Relaxed structures: Pnma CaTiO3(100) on P2/c InTaO4(110)

1 cell of CaTiO3(100) on 1 of InTaO4(110), with [001] along [001]; the film is strained by −0.9% and −3.9% in the plane and +2.0% along its normal. The learned potential PET-MAD placed the film on the substrate, for up to three pairs of terminations. DFT then relaxed up to 6 Å on each side of the interface, with the rest of the substrate held and the rest of the film rigid, and the same atoms of each slab alone.

The interface (14 Ca, 10 In, 82 O, 10 Ta and 14 Ti atoms), relaxed in r2SCAN+rVV10:
130
Lattice="5.1621 0 0 -0.1122 7.5374 0 0 0 51.2" pbc="T T F"
O 1.35 1.103 6.736
O 1.809 4.595 6.794
In 1.598 6.629 7.375
Ta 1.328 2.865 7.458
O 4.77 3.23 7.878
O 3.45 7.229 8.006
O 2.208 2.599 9.084
O 0.575 6.267 9.182
Ta 4.053 7.185 9.741
In 4.051 3.436 9.805
O 4.887 1.384 9.988
O 3.115 5.309 10.014
O 2.501 0.034 10.787
O 0.684 3.963 10.854
Ta 1.463 5.675 11.048
In 1.487 1.865 11.066
O 4.991 6.632 11.585
O 3.254 2.865 11.751
O 2.209 5.548 12.779
O 0.518 1.784 12.936
Ta 4.04 2.767 13.469
In 3.984 6.556 13.452
O 3.099 0.878 13.694
O 4.79 4.492 13.661
O 2.4 3.117 14.531
O 0.596 7.04 14.563
Ta 1.459 1.229 14.755
In 1.403 4.977 14.772
O 4.981 2.212 15.288
O 3.177 5.985 15.446
O 2.209 1.113 16.488
O 0.406 4.886 16.646
In 3.984 2.121 17.162
Ta 3.928 5.87 17.178
O 4.79 0.058 17.37
O 2.987 3.981 17.403
O 2.287 6.22 18.24
O 0.596 2.606 18.273
In 1.403 0.543 18.482
Ta 1.347 4.332 18.465
O 4.868 5.315 18.997
O 3.177 1.551 19.155
O 2.076 4.223 20.204
O 0.4 0.458 20.356
Ta 3.917 1.421 20.881
In 3.865 5.214 20.856
O 4.657 3.15 21.075
O 2.872 7.068 21.13
O 2.276 1.791 21.942
O 0.446 5.715 22.007
In 1.237 3.635 22.201
Ta 1.246 7.427 22.205
O 4.857 0.856 22.713
O 3.036 4.605 22.842
O 1.924 7.381 23.939
O 0.306 3.625 24.083
In 3.912 0.523 24.528
Ta 3.757 4.273 24.521
O 3.045 2.529 25.073
O 4.587 6.016 25.218
O 2.327 5.161 25.608
O 0.127 1.387 25.941
Ca 1.233 3.369 26.274
Ca 1.056 7.021 26.438
O 3.254 0.093 26.778
O 4.281 3.887 26.898
Ti 3.586 5.71 27.025
Ti 3.857 1.889 27.077
O 2.255 2.366 28.07
O 2.19 5.35 28.137
O 4.777 6.081 28.446
O 4.746 1.739 28.644
Ca 3.683 3.851 29.431
O 1.618 0.101 29.572
Ti 1.253 1.928 29.654
Ti 1.124 5.722 29.691
O 0.746 3.875 29.85
Ca 3.886 0.064 30.012
O 2.714 2.286 30.832
O 2.671 5.444 30.832
O 0.145 1.66 31.325
O 0.071 6.071 31.297
Ca 1.234 3.846 32.164
O 3.404 0.08 32.341
Ti 3.773 1.969 32.457
Ti 3.717 5.735 32.457
O 4.144 3.856 32.574
Ca 1.15 0.09 32.75
O 2.236 2.272 33.603
O 2.189 5.428 33.608
O 4.825 1.661 34.084
O 4.761 6.04 34.087
Ca 3.676 3.858 34.941
O 1.619 0.087 35.117
Ti 1.192 1.967 35.234
Ti 1.136 5.737 35.233
O 0.767 3.848 35.35
Ca 3.871 0.077 35.526
O 2.722 2.275 36.383
O 2.673 5.433 36.38
O 0.148 1.665 36.865
O 0.085 6.043 36.859
Ca 1.234 3.846 37.717
O 3.404 0.08 37.894
Ti 3.773 1.969 38.01
Ti 3.717 5.735 38.009
O 4.144 3.856 38.127
Ca 1.15 0.09 38.302
O 2.236 2.272 39.156
O 2.189 5.428 39.161
O 4.823 1.638 39.636
O 4.759 6.061 39.64
Ca 3.638 3.863 40.445
O 1.632 0.086 40.693
Ti 1.126 1.961 40.805
Ti 1.071 5.75 40.806
O 0.782 3.848 40.896
Ca 3.881 0.077 41.111
O 2.781 2.248 41.901
O 2.725 5.465 41.907
O 0.174 1.708 42.398
O 0.111 5.984 42.397
Ca 1.103 3.845 43.31
Ti 3.562 2.045 43.546
Ti 3.506 5.665 43.553
O 3.801 0.082 43.745
Ca 1.139 0.073 43.807
O 4.103 3.856 43.88
O 2.069 2.055 44.472
O 2.015 5.628 44.479

The strained slab of Pnma CaTiO3(100) alone (14 Ca, 42 O and 14 Ti atoms), relaxed in r2SCAN+rVV10:
70
Lattice="5.1621 0 0 -0.1122 7.5374 0 0 0 32" pbc="T T F"
O 0.219 1.846 6.759
O 0.164 5.831 6.753
O 3.335 0.053 7.349
Ca 1.138 3.837 7.42
O 3.681 3.829 7.512
Ti 3.893 1.857 7.686
Ti 3.838 5.789 7.679
Ca 1.182 0.067 7.938
O 2.116 2.205 8.826
O 2.07 5.459 8.828
O 4.679 1.645 9.327
O 4.622 5.994 9.324
Ca 3.566 3.831 10.095
O 1.516 0.061 10.346
Ti 1.17 1.949 10.432
Ti 1.112 5.695 10.429
O 0.654 3.822 10.534
Ca 3.817 0.045 10.795
O 2.64 2.274 11.583
O 2.592 5.379 11.58
O 0.063 1.634 12.086
O -0.002 6.022 12.081
Ca 1.16 3.817 12.928
O 3.33 0.051 13.104
Ti 3.699 1.94 13.221
Ti 3.643 5.707 13.22
O 4.069 3.827 13.337
Ca 1.076 0.061 13.513
O 2.162 2.243 14.366
O 2.115 5.4 14.371
O 4.751 1.632 14.848
O 4.687 6.011 14.851
Ca 3.602 3.83 15.704
O 1.545 0.059 15.88
Ti 1.118 1.938 15.997
Ti 1.062 5.708 15.996
O 0.693 3.82 16.113
Ca 3.797 0.048 16.29
O 2.648 2.246 17.147
O 2.599 5.404 17.143
O 0.074 1.636 17.628
O 0.011 6.015 17.622
Ca 1.16 3.817 18.48
O 3.33 0.051 18.657
Ti 3.699 1.94 18.773
Ti 3.643 5.707 18.773
O 4.069 3.827 18.89
Ca 1.076 0.061 19.066
O 2.162 2.243 19.919
O 2.115 5.4 19.924
O 4.749 1.609 20.399
O 4.685 6.032 20.403
Ca 3.563 3.834 21.208
O 1.558 0.058 21.456
Ti 1.052 1.933 21.569
Ti 0.997 5.721 21.57
O 0.708 3.82 21.659
Ca 3.807 0.049 21.874
O 2.707 2.22 22.665
O 2.651 5.437 22.67
O 0.1 1.679 23.161
O 0.036 5.956 23.16
Ca 1.029 3.816 24.073
Ti 3.488 2.016 24.31
Ti 3.432 5.637 24.317
O 3.727 0.053 24.509
Ca 1.065 0.045 24.57
O 4.029 3.827 24.644
O 1.995 2.027 25.235
O 1.941 5.599 25.242
